Relaxed structures: Fm-3m ZrO2(110) on Imma Zn2SnO4(100) [spinel (110)]

3 cells of ZrO2(110) on 1 of Zn2SnO4(100), with [1-1-2] along [010]; the film is strained by +0.2% and −1.6% in the plane and +0.8% along its normal. The learned potential PET-MAD placed the film on the substrate, for up to three pairs of terminations. DFT then relaxed up to 6 Å on each side of the interface, with the rest of the substrate held and the rest of the film rigid, and the same atoms of each slab alone.

The interface (130 O, 16 Sn, 32 Zn and 33 Zr atoms), relaxed in r2SCAN+rVV10:
211
Lattice="6.236 0 0 0 8.6596 0 0 0 57.6" pbc="T T F"
O 6.038 6.796 6.818
O 0.669 1.798 7.011
Sn 0.138 8.655 7.451
Zn 0.736 5.498 7.607
O 4.754 8.602 8.61
Zn 1.648 1.905 8.693
O 1.516 4.312 8.735
O 1.656 8.512 8.713
O 4.718 4.628 8.802
Zn 4.628 6.718 8.902
O 3.034 2.311 10.045
Zn 4.685 1.179 10.112
Sn 3.134 4.346 10.098
O 0.119 2.265 10.165
Sn 6.201 4.283 10.216
O 6.176 6.345 10.248
O 3.19 6.373 10.248
Zn 1.556 7.447 10.275
O 1.583 4.298 11.547
O 4.642 4.304 11.59
Zn 1.571 2.182 11.679
Zn 4.68 6.451 11.726
O 1.563 0.047 11.812
O 4.673 8.648 11.781
Sn 0 0 13.18
Sn 3.118 0 13.18
O 0.106 2.038 13.18
O 3.013 2.038 13.18
Zn 4.677 3.108 13.18
Zn 1.559 5.552 13.18
O 3.224 6.622 13.18
O 6.13 6.622 13.18
O 1.559 0.006 14.579
O 4.677 8.654 14.579
Zn 1.559 2.165 14.676
Zn 4.677 6.495 14.676
O 1.559 4.324 14.773
O 4.677 4.335 14.773
Zn 4.677 1.222 16.172
O 0.106 2.292 16.172
O 3.013 2.292 16.172
Sn 0 4.33 16.172
Sn 3.118 4.33 16.172
O 3.224 6.368 16.172
O 6.13 6.368 16.172
Zn 1.559 7.438 16.172
O 1.559 4.324 17.571
O 4.677 4.335 17.571
Zn 1.559 2.165 17.668
Zn 4.677 6.495 17.668
O 1.559 0.006 17.765
O 4.677 8.654 17.765
Sn 0 0 19.164
Sn 3.118 0 19.164
O 0.106 2.038 19.164
O 3.013 2.038 19.164
Zn 4.677 3.108 19.164
Zn 1.559 5.552 19.164
O 3.224 6.622 19.164
O 6.13 6.622 19.164
O 1.559 0.006 20.563
O 4.677 8.654 20.563
Zn 1.559 2.165 20.66
Zn 4.677 6.495 20.66
O 1.559 4.324 20.757
O 4.677 4.335 20.757
Zn 4.677 1.222 22.156
O 0.106 2.292 22.156
O 3.013 2.292 22.156
Sn 0 4.33 22.156
Sn 3.118 4.33 22.156
O 3.224 6.368 22.156
O 6.13 6.368 22.156
Zn 1.559 7.438 22.156
O 1.559 4.324 23.555
O 4.677 4.335 23.555
O 1.559 0.006 23.749
Zn 1.559 2.165 23.652
Zn 4.677 6.495 23.652
O 4.677 8.654 23.749
Sn 0 0 25.148
Sn 3.118 0 25.148
O 0.106 2.038 25.148
O 3.013 2.038 25.148
Zn 4.677 3.108 25.148
Zn 1.559 5.552 25.148
O 3.224 6.622 25.148
O 6.13 6.622 25.148
O 1.559 0.014 26.527
O 4.68 8.616 26.548
Zn 1.57 2.228 26.583
Zn 4.67 6.415 26.583
O 4.692 4.344 26.774
O 1.571 4.352 26.765
O 0.057 2.275 28.078
O 3.062 2.282 28.054
O 3.244 6.366 28.101
Zn 1.592 7.457 28.138
Zn 4.683 1.173 28.156
Sn 0.025 4.328 28.18
Sn 3.12 4.328 28.222
O 6.17 6.378 28.205
Zn 1.532 1.967 29.365
Zn 4.746 6.875 29.415
O 1.547 4.068 29.546
O 4.721 4.326 29.55
O 1.56 0.045 29.634
O 4.751 0.172 29.895
Sn 3.027 0.036 30.938
Zn 4.795 3.022 30.943
O 3.434 6.672 30.891
O 3.021 2.128 31.058
O 0.06 2.205 31.847
O 1.713 0.395 32.508
Zr 1.849 3.079 32.458
O 5.938 6.741 32.527
O 4.256 4.002 32.617
O 1.898 5.078 32.597
Zr 5.96 0.209 32.737
Zr 3.922 6.032 32.692
O 3.973 8.379 32.796
O 2.84 2.321 34.144
Zr 0.786 5.894 34.12
O 0.653 3.681 34.304
O 2.816 6.707 34.348
Zr 2.601 0.235 34.419
O 5.26 1.242 34.364
Zr 4.77 3.278 34.513
O 5.011 5.419 34.629
O 0.666 8.061 34.554
O 3.591 3.975 36.15
O 3.662 8.394 36.147
O 1.589 1.156 36.183
O 1.484 5.449 36.176
Zr 5.831 0.349 36.263
O 5.731 2.642 36.342
Zr 1.559 3.292 36.278
Zr 3.796 6.167 36.258
O 5.64 6.992 36.49
Zr 2.697 0.361 38.062
O 4.777 1.075 38.063
O 2.696 2.535 38.063
Zr 4.776 3.248 38.062
O 0.62 3.962 38.063
O 4.774 5.421 38.063
Zr 0.618 6.134 38.062
O 2.698 6.848 38.063
O 0.617 8.308 38.063
Zr 5.815 0.361 39.873
O 1.659 1.075 39.874
O 5.814 2.535 39.874
Zr 1.658 3.248 39.873
O 3.738 3.962 39.874
O 1.656 5.421 39.874
Zr 3.736 6.134 39.873
O 5.816 6.848 39.874
O 3.735 8.308 39.874
Zr 2.697 0.361 41.684
O 4.777 1.075 41.685
O 2.696 2.535 41.685
Zr 4.776 3.248 41.684
O 0.62 3.962 41.685
O 4.774 5.421 41.685
Zr 0.618 6.134 41.684
O 2.698 6.848 41.685
O 0.617 8.308 41.685
Zr 5.815 0.361 43.495
O 1.659 1.075 43.496
O 5.814 2.535 43.496
Zr 1.658 3.248 43.495
O 3.738 3.962 43.496
O 1.656 5.421 43.496
Zr 3.736 6.134 43.495
O 5.816 6.848 43.496
O 3.735 8.308 43.496
Zr 2.697 0.361 45.307
O 4.777 1.075 45.307
O 2.696 2.535 45.307
Zr 4.776 3.248 45.307
O 0.62 3.962 45.307
O 4.774 5.421 45.307
Zr 0.618 6.134 45.307
O 2.698 6.848 45.307
O 0.617 8.308 45.307
Zr 5.816 0.358 47.035
Zr 1.659 3.245 47.035
Zr 3.737 6.131 47.035
O 1.675 1.066 47.11
O 5.834 2.52 47.105
O 3.753 3.953 47.11
O 1.677 5.407 47.105
O 5.832 6.839 47.11
O 3.756 8.293 47.105
O 4.754 1.092 48.917
O 2.687 2.541 48.912
O 0.597 3.978 48.917
O 4.765 5.428 48.912
O 2.676 6.865 48.917
O 0.608 8.314 48.912
Zr 2.69 0.367 49.097
Zr 4.768 3.253 49.097
Zr 0.611 6.14 49.097
Zr 5.806 0.366 50.501
Zr 1.649 3.252 50.501
Zr 3.728 6.139 50.501
O 1.623 1.098 50.764
O 5.856 2.508 50.77
O 3.701 3.985 50.764
O 1.698 5.395 50.77
O 5.78 6.871 50.764
O 3.777 8.281 50.77

The strained slab of Fm-3m ZrO2(110) alone (66 O and 33 Zr atoms), relaxed in r2SCAN+rVV10:
99
Lattice="6.236 0 0 0 8.6596 0 0 0 32" pbc="T T F"
O 1.47 1.222 6.926
O 5.705 2.622 6.876
O 3.549 4.109 6.926
O 1.548 5.509 6.876
O 5.627 6.995 6.926
O 3.626 8.395 6.876
Zr 5.601 0.516 7.185
Zr 1.444 3.402 7.185
Zr 3.523 6.289 7.185
Zr 2.518 0.501 8.53
Zr 4.597 3.388 8.53
Zr 0.44 6.274 8.53
O 4.529 1.258 8.76
O 2.471 2.707 8.77
O 0.372 4.144 8.76
O 4.55 5.594 8.77
O 2.451 7.031 8.76
O 0.392 8.481 8.77
O 1.895 0.93 10.572
O 3.973 3.817 10.572
O 6.052 6.703 10.572
Zr 5.855 0.325 10.71
O 6.051 2.375 10.674
Zr 1.698 3.212 10.71
O 1.894 5.262 10.674
Zr 3.776 6.098 10.71
O 3.972 8.148 10.674
Zr 2.724 0.354 12.433
O 4.804 1.068 12.434
O 2.723 2.527 12.434
Zr 4.802 3.241 12.433
O 0.646 3.955 12.434
O 4.801 5.414 12.434
Zr 0.645 6.127 12.433
O 2.725 6.841 12.434
O 0.644 8.301 12.434
Zr 5.842 0.354 14.245
O 1.686 1.068 14.245
O 5.84 2.527 14.245
Zr 1.684 3.241 14.245
O 3.764 3.955 14.245
O 1.683 5.414 14.245
Zr 3.763 6.127 14.245
O 5.843 6.841 14.245
O 3.762 8.301 14.245
Zr 2.724 0.354 16.055
O 4.804 1.068 16.056
O 2.723 2.527 16.056
Zr 4.802 3.241 16.055
O 0.646 3.955 16.056
O 4.801 5.414 16.056
Zr 0.645 6.127 16.055
O 2.725 6.841 16.056
O 0.644 8.301 16.056
Zr 5.842 0.354 17.867
O 1.686 1.068 17.867
O 5.84 2.527 17.867
Zr 1.684 3.241 17.867
O 3.764 3.955 17.867
O 1.683 5.414 17.867
Zr 3.763 6.127 17.867
O 5.843 6.841 17.867
O 3.762 8.301 17.867
Zr 2.724 0.354 19.678
O 4.804 1.068 19.678
O 2.723 2.527 19.678
Zr 4.802 3.241 19.678
O 0.646 3.955 19.678
O 4.801 5.414 19.678
Zr 0.645 6.127 19.678
O 2.725 6.841 19.678
O 0.644 8.301 19.678
Zr 5.843 0.351 21.406
Zr 1.686 3.237 21.406
Zr 3.764 6.124 21.406
O 1.701 1.059 21.481
O 5.861 2.513 21.476
O 3.78 3.945 21.481
O 1.704 5.4 21.476
O 5.859 6.832 21.481
O 3.782 8.286 21.476
O 4.781 1.085 23.288
O 2.713 2.534 23.283
O 0.624 3.971 23.288
O 4.792 5.42 23.283
O 2.702 6.858 23.288
O 0.635 8.307 23.283
Zr 2.716 0.36 23.468
Zr 4.795 3.246 23.468
Zr 0.638 6.133 23.468
Zr 5.833 0.359 24.872
Zr 1.676 3.245 24.872
Zr 3.755 6.132 24.872
O 1.649 1.091 25.135
O 5.883 2.501 25.141
O 3.728 3.978 25.135
O 1.725 5.388 25.141
O 5.807 6.864 25.135
O 3.804 8.274 25.141

The interface (130 O, 16 Sn, 32 Zn and 33 Zr atoms), relaxed in r2SCAN+rVV10:
211
Lattice="6.236 0 0 0 8.6596 0 0 0 57.6" pbc="T T F"
O 4.678 8.449 7.019
O 1.559 8.485 7.062
Zn 4.679 6.546 7.223
Sn 0.044 0.073 8.297
Sn 3.076 0.074 8.295
O 3.232 6.504 8.441
O 6.124 6.5 8.442
O 0.079 2.069 8.528
O 3.04 2.07 8.528
Zn 1.561 5.753 8.81
Zn 4.679 2.835 8.888
O 1.56 8.603 9.816
O 4.678 8.624 9.773
Zn 1.561 2.143 9.882
Zn 4.676 6.604 10.045
O 1.56 4.321 10.1
O 4.676 4.372 10.1
Zn 4.676 1.171 11.412
Zn 1.559 7.493 11.447
O 0.1 2.283 11.474
O 3.015 2.283 11.475
Sn 3.12 4.318 11.493
Sn 6.234 4.318 11.492
O 3.209 6.367 11.476
O 6.143 6.367 11.475
O 1.559 4.324 12.875
O 4.677 4.335 12.875
Zn 1.559 2.165 12.972
Zn 4.677 6.495 12.972
O 1.559 0.006 13.069
O 4.677 8.654 13.069
Sn 0 0 14.468
Sn 3.118 0 14.468
O 0.106 2.038 14.468
O 3.013 2.038 14.468
Zn 4.677 3.108 14.468
Zn 1.559 5.552 14.468
O 3.224 6.622 14.468
O 6.13 6.622 14.468
O 1.559 0.006 15.867
O 4.677 8.654 15.867
Zn 1.559 2.165 15.964
Zn 4.677 6.495 15.964
O 1.559 4.324 16.061
O 4.677 4.335 16.061
Zn 4.677 1.222 17.46
O 0.106 2.292 17.46
O 3.013 2.292 17.46
Sn 0 4.33 17.46
Sn 3.118 4.33 17.46
O 3.224 6.368 17.46
O 6.13 6.368 17.46
Zn 1.559 7.438 17.46
O 1.559 4.324 18.859
O 4.677 4.335 18.859
Zn 1.559 2.165 18.956
Zn 4.677 6.495 18.956
O 1.559 0.006 19.053
O 4.677 8.654 19.053
Sn 0 0 20.452
Sn 3.118 0 20.452
O 0.106 2.038 20.452
O 3.013 2.038 20.452
Zn 4.677 3.108 20.452
Zn 1.559 5.552 20.452
O 3.224 6.622 20.452
O 6.13 6.622 20.452
O 1.559 0.006 21.851
Zn 1.559 2.165 21.948
Zn 4.677 6.495 21.948
O 4.677 8.654 21.851
O 1.559 4.324 22.045
O 4.677 4.335 22.045
Zn 4.677 1.222 23.444
O 0.106 2.292 23.444
O 3.013 2.292 23.444
Sn 0 4.33 23.444
Sn 3.118 4.33 23.444
O 3.224 6.368 23.444
O 6.13 6.368 23.444
Zn 1.559 7.438 23.444
O 1.559 4.324 24.844
O 4.677 4.335 24.844
Zn 1.559 2.165 24.941
Zn 4.677 6.495 24.941
O 1.559 0.006 25.038
O 4.677 8.654 25.038
O 3.06 2.03 26.358
Zn 4.696 3.133 26.442
O 3.208 6.615 26.418
O 6.116 6.627 26.447
Sn 3.115 8.64 26.413
Sn 6.235 8.654 26.449
O 0.111 2.037 26.471
Zn 1.545 5.551 26.472
Zn 1.638 2.284 27.748
O 4.654 0.002 27.822
O 1.564 0.072 27.825
Zn 4.696 6.544 28.031
O 1.456 4.26 28.065
O 4.692 4.266 28.059
O 2.885 2.334 29.306
O 3.215 6.264 29.287
Zn 1.679 7.385 29.346
O 6.213 6.46 29.395
Zn 4.408 1.014 29.498
Sn 3.111 4.326 29.51
Sn 6.174 4.46 29.464
O 6.037 1.956 30.102
O 2.933 0.01 30.543
Zn 1.638 1.47 30.556
O 4.677 4.018 30.785
O 1.477 4.483 30.811
Zr 5.578 2.532 32.214
O 1.44 2.201 32.343
O 1.117 7.506 32.313
O 4.996 0.505 32.442
O 3.369 6.039 32.447
Zr 3.193 8.06 32.487
Zr 1.333 5.513 32.631
O 5.946 4.388 32.973
O 3.999 3.041 33.582
Zr 0.015 8.363 33.971
O 2.21 0.255 34.177
Zr 4.441 5.224 34.162
O 4.315 7.479 34.23
O 0.02 1.837 34.284
Zr 2.215 2.377 34.285
O 2.205 4.6 34.268
O 0.216 6.282 34.392
O 5.504 4.391 35.906
O 5.605 0.107 36.044
O 3.493 1.627 35.976
O 3.517 5.879 36.031
O 1.386 3.016 36.109
Zr 1.293 5.321 36.063
Zr 3.39 8.102 36.073
Zr 5.508 2.3 36.155
O 1.508 7.351 36.238
O 2.338 0.208 37.882
O 0.257 1.667 37.881
Zr 2.337 2.381 37.881
O 4.417 3.095 37.882
O 2.336 4.554 37.881
Zr 4.415 5.267 37.881
O 0.259 5.981 37.882
O 4.414 7.44 37.881
Zr 0.258 8.154 37.881
O 5.456 0.208 39.693
O 3.375 1.667 39.692
Zr 5.455 2.381 39.692
O 1.299 3.095 39.693
O 5.454 4.554 39.692
Zr 1.297 5.267 39.692
O 3.377 5.981 39.693
O 1.296 7.44 39.692
Zr 3.376 8.154 39.692
O 2.338 0.208 41.504
O 0.257 1.667 41.504
Zr 2.337 2.381 41.503
O 4.417 3.095 41.504
O 2.336 4.554 41.504
Zr 4.415 5.267 41.503
O 0.259 5.981 41.504
O 4.414 7.44 41.504
Zr 0.258 8.154 41.503
O 5.456 0.208 43.315
O 3.375 1.667 43.315
Zr 5.455 2.381 43.314
O 1.299 3.095 43.315
O 5.454 4.554 43.315
Zr 1.297 5.267 43.314
O 3.377 5.981 43.315
O 1.296 7.44 43.315
Zr 3.376 8.154 43.314
O 2.338 0.208 45.126
O 0.257 1.667 45.126
Zr 2.337 2.381 45.126
O 4.417 3.095 45.126
O 2.336 4.554 45.126
Zr 4.415 5.267 45.126
O 0.259 5.981 45.126
O 4.414 7.44 45.126
Zr 0.258 8.154 45.126
O 5.471 0.199 46.929
O 3.395 1.653 46.924
Zr 5.456 2.377 46.854
O 1.314 3.085 46.929
O 5.474 4.54 46.924
Zr 1.298 5.264 46.854
O 3.393 5.972 46.929
O 1.317 7.426 46.924
Zr 3.377 8.15 46.854
O 2.315 0.224 48.736
O 0.248 1.674 48.731
O 4.394 3.111 48.736
O 2.326 4.56 48.731
O 0.237 5.997 48.736
O 4.405 7.447 48.731
Zr 2.329 2.386 48.916
Zr 4.408 5.273 48.916
Zr 0.251 8.159 48.916
Zr 5.446 2.385 50.32
Zr 1.289 5.272 50.32
Zr 3.368 8.158 50.32
O 5.42 0.231 50.583
O 3.417 1.641 50.589
O 1.262 3.118 50.583
O 5.495 4.528 50.589
O 3.341 6.004 50.583
O 1.338 7.414 50.589
